Relaxed crystal structures

Mn4Ni3As4 (P-43m), relaxed in r2SCAN:
{"group": "P-43m", "cell": {"a": 5.526}, "sites": [["Mn", "4e", 0.2166, 0.2166, 0.2166], ["As", "4e", 0.7405, 0.7405, 0.7405], ["Ni", "3c", 0, 0.5, 0.5]]}

Mn2NiAs2 (P-4m2), relaxed in r2SCAN:
{"group": "P-4m2", "cell": {"a": 3.684, "c": 5.835}, "sites": [["Ni", "1a", 0, 0, 0], ["As", "2g", 0, 0.5, 0.2455], ["Mn", "2g", 0, 0.5, 0.6784]]}
